Relaxed structures: I4/mmm CsAuCl3(001) on Fm-3m LiCl(100)

1 cell of CsAuCl3(001) on 4 of LiCl(100), with [010] along [011]; the film is strained by −1.9% and −1.9% in the plane and +0.8% along its normal. The learned potential PET-MAD placed the film on the substrate, for up to three pairs of terminations. DFT then relaxed up to 6 Å on each side of the interface, with the rest of the substrate held and the rest of the film rigid, and the same atoms of each slab alone.

The interface (10 Au, 62 Cl, 10 Cs and 32 Li atoms), relaxed in r2SCAN+rVV10:
114
Lattice="7.1879 0 0 0 7.1879 0 0 0 60.48" pbc="T T F"
Cl 0.003 3.591 6.684
Cl 3.597 3.591 6.684
Cl 0.003 7.185 6.684
Cl 3.597 7.185 6.684
Li 1.8 1.8 6.86
Li 5.394 1.8 6.86
Li 1.8 5.394 6.86
Li 5.394 5.394 6.86
Li 0.009 0.006 9.225
Li 3.603 0.006 9.225
Li 0.009 3.6 9.225
Li 3.603 3.6 9.225
Cl 1.797 1.794 9.29
Cl 5.391 1.794 9.29
Cl 1.797 5.388 9.29
Cl 5.391 5.388 9.29
Cl 0 0 11.809
Cl 3.594 0 11.809
Li 1.797 1.797 11.809
Li 5.391 1.797 11.809
Cl 0 3.594 11.809
Cl 3.594 3.594 11.809
Li 1.797 5.391 11.809
Li 5.391 5.391 11.809
Li 0 0 14.35
Li 3.594 0 14.35
Cl 1.797 1.797 14.35
Cl 5.391 1.797 14.35
Li 0 3.594 14.35
Li 3.594 3.594 14.35
Cl 1.797 5.391 14.35
Cl 5.391 5.391 14.35
Cl 0 0 16.892
Cl 3.594 0 16.892
Li 1.797 1.797 16.892
Li 5.391 1.797 16.892
Cl 0 3.594 16.892
Cl 3.594 3.594 16.892
Li 1.797 5.391 16.892
Li 5.391 5.391 16.892
Li 0 0 19.433
Li 3.594 0 19.433
Cl 1.797 1.797 19.433
Cl 5.391 1.797 19.433
Li 0 3.594 19.433
Li 3.594 3.594 19.433
Cl 1.797 5.391 19.433
Cl 5.391 5.391 19.433
Cl 0.001 3.597 21.889
Cl 3.595 3.597 21.946
Cl 0.002 0.002 22.007
Cl 3.596 0.002 21.992
Li 1.796 1.773 22.016
Li 5.394 1.774 22.017
Li 1.796 5.423 22.016
Li 5.394 5.422 22.017
Li 0.004 3.594 24.177
Li 3.598 3.6 24.361
Li 3.598 0.006 24.466
Cl 1.802 1.846 24.562
Cl 5.393 1.848 24.563
Cl 1.8 5.35 24.566
Cl 5.393 5.352 24.566
Li 0.006 0.007 24.737
Cl 0.001 0.031 27.241
Cs 0.009 3.625 27.422
Au 0.031 0.032 29.581
Cl 1.991 1.973 29.677
Cl 5.264 1.975 29.718
Au 3.627 3.628 29.68
Cl 1.993 5.283 29.673
Cl 5.264 5.282 29.715
Cl 0.049 0.035 31.915
Cs 3.631 0.039 32.348
Cs 0.042 3.631 32.39
Cl 3.632 3.635 32.737
Au 0.038 0.04 35.064
Cl 1.709 1.685 35.056
Cl 5.579 1.711 35.066
Au 3.633 3.635 35.064
Cl 1.686 5.557 35.068
Cl 5.556 5.583 35.064
Cl 3.632 3.635 37.39
Cs 3.631 0.042 37.78
Cs 0.039 3.634 37.778
Cl 0.038 0.041 38.168
Au 0.039 0.041 40.494
Cl 1.962 1.989 40.495
Cl 5.28 1.963 40.499
Au 3.632 3.634 40.495
Cl 1.985 5.305 40.496
Cl 5.303 5.279 40.487
Cl 0.038 0.041 42.821
Cs 3.633 0.04 43.209
Cs 0.037 3.635 43.211
Cl 3.632 3.635 43.598
Au 0.038 0.04 45.925
Cl 1.709 1.685 45.918
Cl 5.579 1.711 45.927
Au 3.633 3.635 45.925
Cl 1.686 5.557 45.93
Cl 5.556 5.583 45.925
Cl 3.632 3.635 48.252
Cs 0.041 3.63 48.607
Cs 3.633 0.039 48.654
Cl 0.043 0.037 49.124
Cl 1.975 1.976 51.327
Cl 5.286 1.97 51.321
Au 3.632 3.631 51.338
Cl 1.984 5.299 51.335
Cl 5.29 5.286 51.314
Au 0.041 0.039 51.459
Cs 0.036 3.637 53.624
Cl 0.035 0.041 53.786

The strained slab of I4/mmm CsAuCl3(001) alone (10 Au, 30 Cl and 10 Cs atoms), relaxed in r2SCAN+rVV10:
50
Lattice="7.1879 0 0 0 7.1879 0 0 0 40.32" pbc="T T F"
Cl 7.183 0.047 6.863
Cs 7.159 3.638 7.053
Au 0.038 0.045 9.196
Cl 1.989 1.991 9.3
Au 3.632 3.64 9.34
Cl 1.995 5.293 9.295
Cl 5.271 1.987 9.392
Cl 5.277 5.288 9.39
Cl 0.069 0.043 11.54
Cs 3.638 0.045 12.005
Cs 0.051 3.637 12.054
Cl 3.637 3.641 12.402
Au 0.043 0.045 14.729
Cl 1.714 1.69 14.722
Cl 5.584 1.716 14.73
Au 3.638 3.64 14.728
Cl 1.691 5.563 14.733
Cl 5.561 5.589 14.729
Cl 3.637 3.64 17.055
Cs 3.636 0.047 17.445
Cs 0.044 3.639 17.444
Cl 0.043 0.047 17.833
Au 0.044 0.046 20.159
Cl 1.967 1.995 20.16
Cl 5.285 1.969 20.164
Au 3.637 3.639 20.16
Cl 1.99 5.311 20.161
Cl 5.308 5.284 20.152
Cl 0.043 0.046 22.486
Cs 3.638 0.045 22.874
Cs 0.042 3.641 22.876
Cl 3.637 3.641 23.263
Au 0.043 0.045 25.59
Cl 1.714 1.69 25.583
Cl 5.584 1.716 25.592
Au 3.638 3.64 25.59
Cl 1.691 5.563 25.595
Cl 5.561 5.589 25.59
Cl 3.637 3.64 27.917
Cs 3.638 0.044 28.319
Cs 0.046 3.636 28.272
Cl 0.048 0.043 28.789
Cl 1.98 1.982 30.992
Cl 5.291 1.976 30.986
Au 3.638 3.636 31.003
Cl 1.989 5.304 31
Cl 5.295 5.292 30.979
Au 0.046 0.044 31.124
Cs 0.041 3.642 33.289
Cl 0.04 0.046 33.451
